Relaxed crystal structures

PtIrO4 (Cmmm), relaxed in r2SCAN:
{"group": "Cmmm", "cell": {"a": 6.379, "b": 6.394, "c": 3.179}, "sites": [["Ir", "2a", 0, 0, 0], ["Pt", "2c", 0.5, 0, 0.5], ["O", "4g", 0.3058, 0, 0], ["O", "4j", 0, 0.1894, 0.5]]}

KIr2O4 (P21/m), relaxed in r2SCAN:
{"group": "P2_1/m", "cell": {"a": 5.453, "b": 6.3, "c": 6.305, "beta": 104.98}, "sites": [["K", "2e", 0.7008, 0.25, 0.5149], ["Ir", "2a", 0, 0, 0], ["Ir", "2e", 0.4966, 0.25, -0.0058], ["O", "4f", 0.3822, 0.0039, 0.1567], ["O", "2e", 0.8729, 0.25, 0.1433], ["O", "2e", 0.1209, 0.25, 0.8462]]}

MgRhIr2O8 (Immm), relaxed in r2SCAN:
{"group": "Immm", "cell": {"a": 6.314, "b": 6.435, "c": 6.234}, "sites": [["Ir", "4i", 0, 0, 0.2554], ["Mg", "2b", 0, 0.5, 0.5], ["Rh", "2d", 0.5, 0, 0.5], ["O", "8m", 0.299, 0, 0.2549], ["O", "4g", 0, 0.1888, 0], ["O", "4h", 0, 0.1873, 0.5]]}

MgRhIr2O8 (Immm), relaxed in r2SCAN:
{"group": "Immm", "cell": {"a": 6.327, "b": 6.449, "c": 12.457}, "sites": [["Ir", "2a", 0, 0, 0], ["Ir", "2c", 0.5, 0.5, 0], ["Ir", "4i", 0, 0, 0.2544], ["Mg", "4j", 0.5, 0, 0.1227], ["Rh", "4j", 0.5, 0, 0.3737], ["O", "4e", 0.292, 0, 0], ["O", "4f", 0.1978, 0.5, 0], ["O", "8m", 0.2992, 0, 0.2518], ["O", "8l", 0, 0.1897, 0.1261], ["O", "8l", 0, 0.1861, 0.3757]]}

TiIrO4 (Cmmm), relaxed in SCAN:
{"group": "Cmmm", "cell": {"a": 6.407, "b": 6.444, "c": 3.064}, "sites": [["Ir", "2a", 0, 0, 0], ["Ti", "2c", 0.5, 0, 0.5], ["O", "4g", 0.3068, 0, 0], ["O", "4j", 0, 0.1953, 0.5]]}

GaIr2O6 (Cmmm), relaxed in r2SCAN:
{"group": "Cmmm", "cell": {"a": 6.321, "b": 19.167, "c": 3.108}, "sites": [["Ir", "2a", 0, 0, 0], ["Ir", "2c", 0.5, 0, 0.5], ["Ir", "4i", 0, 0.3334, 0], ["Ga", "4j", 0, 0.1669, 0.5], ["O", "4g", 0.305, 0, 0], ["O", "8p", 0.3052, 0.3337, 0], ["O", "4j", 0, 0.0637, 0.5], ["O", "4j", 0, 0.27, 0.5], ["O", "4j", 0, 0.3973, 0.5]]}

AlIr2O6 (Cmmm), relaxed in r2SCAN:
{"group": "Cmmm", "cell": {"a": 6.271, "b": 18.904, "c": 3.074}, "sites": [["Ir", "2a", 0, 0, 0], ["Ir", "2c", 0.5, 0, 0.5], ["Ir", "4i", 0, 0.3312, 0], ["Al", "4j", 0, 0.1662, 0.5], ["O", "4g", 0.3046, 0, 0], ["O", "8p", 0.3098, 0.3331, 0], ["O", "4j", 0, 0.0661, 0.5], ["O", "4j", 0, 0.2665, 0.5], ["O", "4j", 0, 0.3961, 0.5]]}

InIr2O6 (Cmmm), relaxed in SCAN:
{"group": "Cmmm", "cell": {"a": 6.494, "b": 19.768, "c": 3.186}, "sites": [["Ir", "2a", 0, 0, 0], ["Ir", "2c", 0.5, 0, 0.5], ["Ir", "4i", 0, 0.3397, 0], ["In", "4j", 0, 0.1692, 0.5], ["O", "4g", 0.3066, 0, 0], ["O", "8p", 0.2914, 0.3367, 0], ["O", "4j", 0, 0.0592, 0.5], ["O", "4j", 0, 0.2789, 0.5], ["O", "4j", 0, 0.4014, 0.5]]}

AlIr2O6 (Pbcn), relaxed in r2SCAN:
{"group": "Pbcn", "cell": {"a": 12.925, "b": 5.471, "c": 5.082}, "sites": [["Al", "4c", 0, 0.134, 0.25], ["Ir", "8d", 0.1635, 0.3541, 0.7577], ["O", "8d", 0.0851, 0.3766, 0.4183], ["O", "8d", 0.0748, 0.1147, 0.9251], ["O", "8d", 0.2554, 0.1153, 0.5884]]}
